Relaxed surfaces of ScPd3 (Pm-3m)

Miller indices refer to the conventional cell with roughly a = 4.0 Å. A slab's termination, or an adsorbate's site, needn't be the most stable one. Unless it was free, the lattice is the bulk crystal's, which may come from another functional.

A (111) slab (21 Pd and 7 Sc atoms), relaxed in r2SCAN:
28
Lattice="5.6199 0 0 2.81 4.867 0 0 0 28.6659" pbc="T T F"
Pd 4.222 2.438 7.478
Pd 7.018 2.438 7.478
Pd 5.62 4.859 7.478
Sc 0 0 7.582
Pd 1.406 0.812 9.748
Pd 4.214 0.812 9.748
Pd 2.81 3.243 9.748
Sc 5.62 3.245 9.729
Pd 5.62 1.619 12.037
Pd 4.212 4.058 12.037
Pd 7.028 4.058 12.037
Sc 2.81 1.622 12.073
Sc 0 0 14.333
Pd 2.81 0 14.333
Pd 1.405 2.433 14.333
Pd 4.215 2.433 14.333
Pd 1.402 0.809 16.629
Pd 4.218 0.809 16.629
Pd 2.81 3.248 16.629
Sc 5.62 3.245 16.593
Sc 2.81 1.622 18.937
Pd 5.62 1.624 18.918
Pd 4.216 4.055 18.918
Pd 7.024 4.055 18.918
Sc 0 0 21.084
Pd 2.81 0.008 21.188
Pd 1.412 2.429 21.188
Pd 4.208 2.429 21.188

A (110) slab (36 Pd and 12 Sc atoms), relaxed in r2SCAN:
48
Lattice="5.6199 0 0 0 7.9478 0 0 0 31.7597" pbc="T T F"
Pd 1.386 5.961 7.588
Pd 4.234 5.961 7.588
Pd 2.81 0.029 8.898
Pd 2.81 3.945 8.898
Sc 0 4.033 8.954
Sc 0 7.888 8.954
Pd 1.395 1.987 10.184
Pd 4.225 1.987 10.184
Pd 1.414 5.961 10.287
Pd 4.206 5.961 10.287
Pd 0 0.013 11.664
Sc 2.81 0.018 11.671
Pd 0 3.961 11.664
Sc 2.81 3.956 11.671
Pd 1.4 1.987 13.063
Pd 4.22 1.987 13.063
Pd 1.405 5.961 13.066
Pd 4.215 5.961 13.066
Pd 2.81 0.002 14.472
Sc 0 3.983 14.485
Pd 2.81 3.972 14.472
Sc 0 7.939 14.485
Pd 1.404 1.987 15.878
Pd 4.216 1.987 15.878
Pd 1.406 5.961 15.882
Pd 4.214 5.961 15.882
Sc 2.81 0.009 17.274
Pd 0 3.975 17.287
Sc 2.81 3.965 17.274
Pd 0 7.946 17.287
Pd 1.405 1.987 18.693
Pd 4.215 1.987 18.693
Pd 1.41 5.961 18.697
Pd 4.21 5.961 18.697
Sc 0 3.992 20.089
Pd 2.81 3.987 20.096
Sc 0 7.93 20.089
Pd 2.81 7.934 20.096
Pd 1.396 1.987 21.472
Pd 4.224 1.987 21.472
Pd 1.415 5.961 21.576
Pd 4.205 5.961 21.576
Sc 2.81 0.059 22.805
Sc 2.81 3.915 22.805
Pd 0 4.003 22.862
Pd 0 7.919 22.862
Pd 1.424 1.987 24.172
Pd 4.196 1.987 24.172

A (221) slab (48 Pd and 16 Sc atoms), relaxed in r2SCAN:
64
Lattice="5.6199 0 0 0 16.8597 0 0 0 25.497" pbc="T T F"
Pd 1.428 1.341 7.57
Pd 4.192 1.341 7.57
Pd 2.81 7.458 8.205
Pd 0 15.895 8.174
Sc 0 7.418 8.333
Sc 2.81 15.991 8.267
Pd 1.406 5.149 8.771
Pd 4.214 5.149 8.771
Pd 1.403 13.601 8.82
Pd 4.217 13.601 8.82
Pd 0 2.836 9.423
Pd 2.81 11.251 9.437
Sc 2.81 2.774 9.462
Sc 0 11.272 9.523
Pd 1.393 8.95 10.005
Pd 4.227 8.95 10.005
Pd 1.397 0.478 10.146
Pd 4.223 0.478 10.146
Sc 2.81 6.546 10.734
Pd 0 6.559 10.764
Sc 0 14.979 10.767
Pd 2.81 14.986 10.803
Pd 1.406 4.205 11.419
Pd 4.214 4.205 11.419
Pd 1.407 12.641 11.437
Pd 4.213 12.641 11.437
Sc 2.81 10.298 12.038
Sc 0 1.904 12.077
Pd 2.81 1.869 12.113
Pd 0 10.298 12.055
Pd 1.405 7.962 12.718
Pd 4.215 7.962 12.718
Pd 1.405 16.391 12.779
Pd 4.215 16.391 12.779
Sc 0 5.589 13.42
Pd 2.81 5.625 13.384
Pd 0 14.055 13.442
Sc 2.81 14.055 13.459
Pd 1.406 3.288 14.078
Pd 4.214 3.288 14.078
Pd 1.407 11.712 14.06
Pd 4.213 11.712 14.06
Pd 0 0.934 14.733
Sc 0 9.374 14.73
Pd 2.81 9.367 14.694
Sc 2.81 0.948 14.763
Pd 1.397 7.015 15.351
Pd 4.223 7.015 15.351
Pd 1.393 15.402 15.492
Pd 4.227 15.402 15.492
Sc 2.81 4.719 16.035
Sc 0 13.081 15.974
Pd 0 4.657 16.074
Pd 2.81 13.102 16.06
Pd 1.406 2.344 16.726
Pd 4.214 2.344 16.726
Pd 1.403 10.752 16.677
Pd 4.217 10.752 16.677
Sc 0 0.076 17.164
Sc 2.81 8.362 17.23
Pd 2.81 0.035 17.292
Pd 0 8.458 17.323
Pd 1.428 6.152 17.927
Pd 4.192 6.152 17.927

A (100) slab (12 Pd and 4 Sc atoms), relaxed in r2SCAN with the first 8 atoms held:
16
Lattice="3.9739 0 0 0 3.9739 0 0 0 28.8086" pbc="T T F"
Sc 0 0 11.424
Pd 1.987 1.987 11.424
Pd 1.987 0 13.411
Pd 0 1.987 13.411
Sc 0 0 15.398
Pd 1.987 1.987 15.398
Pd 1.987 0 17.385
Pd 0 1.987 17.385
Pd 1.987 1.987 7.463
Sc 0 0 7.559
Pd 1.987 0 9.402
Pd 0 1.987 9.402
Sc 0 0 19.401
Pd 1.987 1.987 19.367
Pd 1.987 0 21.298
Pd 0 1.987 21.298

A (111) slab (12 Pd and 4 Sc atoms), relaxed in RPBE:
16
Lattice="5.7213 0 0 2.8607 4.9548 0 0 0 21.9072" pbc="T T F"
Pd 1.432 0.827 7.457
Pd 4.289 0.827 7.457
Pd 2.861 3.301 7.457
Sc 5.721 3.303 7.627
Sc 2.861 1.652 9.702
Pd 5.721 1.648 9.794
Pd 4.288 4.131 9.794
Pd 7.155 4.131 9.794
Pd 2.861 0.003 12.113
Pd 1.433 2.476 12.113
Pd 4.288 2.476 12.113
Sc 0 0 12.205
Sc 5.721 3.303 14.28
Pd 1.429 0.825 14.45
Pd 4.293 0.825 14.45
Pd 2.861 3.305 14.45

A (111) slab with O added as an adsorbate (1 O, 36 Pd and 12 Sc atoms), relaxed in RPBE with the first 24 atoms held:
49
Lattice="8.582 4.9548 0 0 9.9096 0 0 0 21.9072" pbc="T T F"
Pd 1.432 0.827 6.207
Pd 2.861 3.301 6.207
Pd 1.429 5.782 6.207
Pd 4.293 5.782 6.207
Pd 7.15 5.782 6.207
Pd 0 8.256 6.207
Pd 5.721 8.256 6.207
Pd 4.289 10.736 6.207
Pd 7.153 10.736 6.207
Sc 0 3.303 6.377
Sc 5.721 3.303 6.377
Sc 2.861 8.258 6.377
Pd 0 1.648 8.544
Sc 2.861 1.652 8.452
Pd 1.433 4.131 8.544
Pd 4.288 4.131 8.544
Pd 7.155 4.131 8.544
Sc 0 6.606 8.452
Pd 2.861 6.603 8.544
Sc 5.721 6.606 8.452
Pd 1.427 9.086 8.544
Pd 4.294 9.086 8.544
Pd 7.149 9.086 8.544
Pd 5.721 11.558 8.544
Pd 4.295 7.428 10.848
Pd 4.287 12.383 10.848
Pd 1.428 2.478 10.861
Sc 2.866 4.95 10.933
Pd 0 4.961 10.852
Pd 5.745 4.957 10.883
Pd 1.43 7.426 10.854
Pd 7.154 7.432 10.861
Sc 0 9.906 10.944
Pd 2.837 9.912 10.883
Sc 5.716 9.904 10.933
Pd 7.152 12.381 10.854
Sc 5.727 3.312 13.051
Sc 2.855 8.267 13.051
Pd 2.921 3.303 13.173
Pd 7.103 5.729 13.227
Pd 1.452 5.795 13.179
Pd 4.274 5.777 13.171
Pd 0 8.227 13.17
Pd 5.661 8.258 13.173
Pd 1.479 10.684 13.227
Pd 4.308 10.732 13.171
Pd 7.13 10.75 13.179
Sc 0 3.311 13.255
O 0 1.818 14.422

A (111) slab with O added as an adsorbate (1 O, 36 Pd and 12 Sc atoms), relaxed in RPBE with the first 24 atoms held:
49
Lattice="8.582 4.9548 0 0 9.9096 0 0 0 21.9072" pbc="T T F"
Pd 1.432 0.827 6.207
Pd 2.861 3.301 6.207
Pd 1.429 5.782 6.207
Pd 4.293 5.782 6.207
Pd 7.15 5.782 6.207
Pd 0 8.256 6.207
Pd 5.721 8.256 6.207
Pd 4.289 10.736 6.207
Pd 7.153 10.736 6.207
Sc 0 3.303 6.377
Sc 5.721 3.303 6.377
Sc 2.861 8.258 6.377
Pd 0 1.648 8.544
Sc 2.861 1.652 8.452
Pd 1.433 4.131 8.544
Pd 4.288 4.131 8.544
Pd 7.155 4.131 8.544
Sc 0 6.606 8.452
Pd 2.861 6.603 8.544
Sc 5.721 6.606 8.452
Pd 1.427 9.086 8.544
Pd 4.294 9.086 8.544
Pd 7.149 9.086 8.544
Pd 5.721 11.558 8.544
Pd 0 4.969 10.84
Pd 1.433 2.482 10.859
Pd 4.28 2.481 10.852
Sc 2.857 4.959 10.941
Pd 5.723 4.957 10.855
Pd 1.446 7.416 10.879
Pd 4.302 7.436 10.852
Pd 7.149 7.437 10.859
Sc 0 9.908 10.928
Pd 2.859 9.912 10.855
Sc 5.725 9.914 10.941
Pd 7.136 12.37 10.879
Sc 2.859 8.253 13.054
Sc 5.723 13.208 13.054
Sc 0 3.247 13.207
Pd 2.924 3.321 13.174
Pd 4.28 5.794 13.164
Pd 7.126 5.766 13.185
Pd 1.45 5.854 13.241
Pd 0 8.322 13.176
Pd 5.657 8.276 13.174
Pd 1.456 10.721 13.185
Pd 4.302 10.749 13.164
Pd 7.132 10.808 13.241
O 0 4.722 14.399

A (111) slab with O2H added as an adsorbate (1 H, 2 O, 36 Pd and 12 Sc atoms), relaxed in RPBE with the first 24 atoms held:
51
Lattice="8.582 4.9548 0 0 9.9096 0 0 0 21.9072" pbc="T T F"
Pd 1.432 0.827 6.207
Pd 2.861 3.301 6.207
Pd 1.429 5.782 6.207
Pd 4.293 5.782 6.207
Pd 7.15 5.782 6.207
Pd 0 8.256 6.207
Pd 5.721 8.256 6.207
Pd 4.289 10.736 6.207
Pd 7.153 10.736 6.207
Sc 0 3.303 6.377
Sc 5.721 3.303 6.377
Sc 2.861 8.258 6.377
Pd 0 1.648 8.544
Sc 2.861 1.652 8.452
Pd 1.433 4.131 8.544
Pd 4.288 4.131 8.544
Pd 7.155 4.131 8.544
Sc 0 6.606 8.452
Pd 2.861 6.603 8.544
Sc 5.721 6.606 8.452
Pd 1.427 9.086 8.544
Pd 4.294 9.086 8.544
Pd 7.149 9.086 8.544
Pd 5.721 11.558 8.544
Pd 0.011 4.971 10.84
Pd 5.717 4.967 10.829
Pd 4.284 12.377 10.84
Pd 1.416 2.454 10.87
Sc 2.859 4.954 10.923
Sc 8.581 4.958 10.912
Pd 1.442 7.441 10.873
Pd 4.287 7.445 10.877
Pd 7.135 7.469 10.87
Pd 2.864 9.896 10.88
Sc 5.726 9.907 10.932
Pd 7.164 12.408 10.865
Sc 5.741 13.217 13.038
Sc 0.003 3.307 13.052
Pd 4.335 5.692 13.15
Pd 7.16 5.756 13.128
Pd 7.159 10.739 13.143
Pd 1.426 0.901 13.205
Pd 2.852 3.315 13.156
Pd 1.426 5.731 13.17
Pd 5.842 8.231 13.21
Pd 4.352 10.821 13.153
Pd 8.524 13.176 13.201
Sc 2.908 8.26 13.564
O 1.415 9.08 14.45
O 4.364 8.196 14.953
H 4.542 8.701 15.758

A (111) slab with O2H added as an adsorbate (1 H, 2 O, 36 Pd and 12 Sc atoms), relaxed in RPBE with the first 24 atoms held:
51
Lattice="8.582 4.9548 0 0 9.9096 0 0 0 21.9072" pbc="T T F"
Pd 1.432 0.827 6.207
Pd 2.861 3.301 6.207
Pd 1.429 5.782 6.207
Pd 4.293 5.782 6.207
Pd 7.15 5.782 6.207
Pd 0 8.256 6.207
Pd 5.721 8.256 6.207
Pd 4.289 10.736 6.207
Pd 7.153 10.736 6.207
Sc 0 3.303 6.377
Sc 5.721 3.303 6.377
Sc 2.861 8.258 6.377
Pd 0 1.648 8.544
Sc 2.861 1.652 8.452
Pd 1.433 4.131 8.544
Pd 4.288 4.131 8.544
Pd 7.155 4.131 8.544
Sc 0 6.606 8.452
Pd 2.861 6.603 8.544
Sc 5.721 6.606 8.452
Pd 1.427 9.086 8.544
Pd 4.294 9.086 8.544
Pd 7.149 9.086 8.544
Pd 5.721 11.558 8.544
Pd 1.426 2.48 10.844
Pd 5.725 4.976 10.834
Pd 1.414 7.419 10.833
Pd 4.27 2.52 10.861
Sc 2.847 4.965 10.924
Sc 8.567 4.962 10.924
Pd 4.299 7.459 10.867
Pd 7.153 7.452 10.88
Pd 2.814 9.907 10.861
Sc 5.702 9.921 10.921
Pd 8.566 9.899 10.88
Pd 7.133 12.367 10.867
Sc 5.713 3.314 13.047
Sc 2.848 8.261 13.047
Pd 4.281 5.746 13.133
Pd 0.026 8.285 13.132
Pd 4.295 10.733 13.123
Pd 2.931 3.309 13.236
Pd 7.116 5.718 13.157
Pd 1.467 5.845 13.157
Pd 5.594 8.239 13.199
Pd 1.461 10.673 13.235
Pd 7.105 10.858 13.199
Sc 8.524 8.292 13.424
O 1.35 2.524 14.431
O 7.188 9.068 14.748
H 6.99 9.18 15.688

A (111) slab with O2H added as an adsorbate (1 H, 2 O, 36 Pd and 12 Sc atoms), relaxed in RPBE with the first 24 atoms held:
51
Lattice="8.582 4.9548 0 0 9.9096 0 0 0 21.9072" pbc="T T F"
Pd 1.432 0.827 6.207
Pd 2.861 3.301 6.207
Pd 1.429 5.782 6.207
Pd 4.293 5.782 6.207
Pd 7.15 5.782 6.207
Pd 0 8.256 6.207
Pd 5.721 8.256 6.207
Pd 4.289 10.736 6.207
Pd 7.153 10.736 6.207
Sc 0 3.303 6.377
Sc 5.721 3.303 6.377
Sc 2.861 8.258 6.377
Pd 0 1.648 8.544
Sc 2.861 1.652 8.452
Pd 1.433 4.131 8.544
Pd 4.288 4.131 8.544
Pd 7.155 4.131 8.544
Sc 0 6.606 8.452
Pd 2.861 6.603 8.544
Sc 5.721 6.606 8.452
Pd 1.427 9.086 8.544
Pd 4.294 9.086 8.544
Pd 7.149 9.086 8.544
Pd 5.721 11.558 8.544
Pd 1.437 2.477 10.855
Pd 4.297 2.482 10.871
Pd 5.722 4.945 10.878
Sc 2.863 4.954 10.932
Sc 8.58 4.954 10.932
Pd 1.425 7.432 10.855
Pd 4.295 7.427 10.854
Pd 7.149 7.427 10.854
Pd 2.863 9.915 10.854
Sc 5.722 9.912 10.931
Pd 8.58 9.915 10.854
Pd 7.147 12.391 10.87
Sc 0.001 3.304 13.029
Sc 2.86 8.259 13.029
Pd 2.814 3.306 13.171
Pd 1.429 5.779 13.186
Pd 4.264 5.824 13.169
Pd 7.18 5.824 13.169
Pd 0.048 8.26 13.171
Pd 5.722 8.262 13.186
Pd 1.432 10.735 13.186
Pd 4.272 10.697 13.17
Pd 7.172 10.696 13.169
Sc 5.722 3.305 13.297
O 5.732 3.354 15.192
O 5.684 3.825 16.539
H 5.792 12.896 17.027
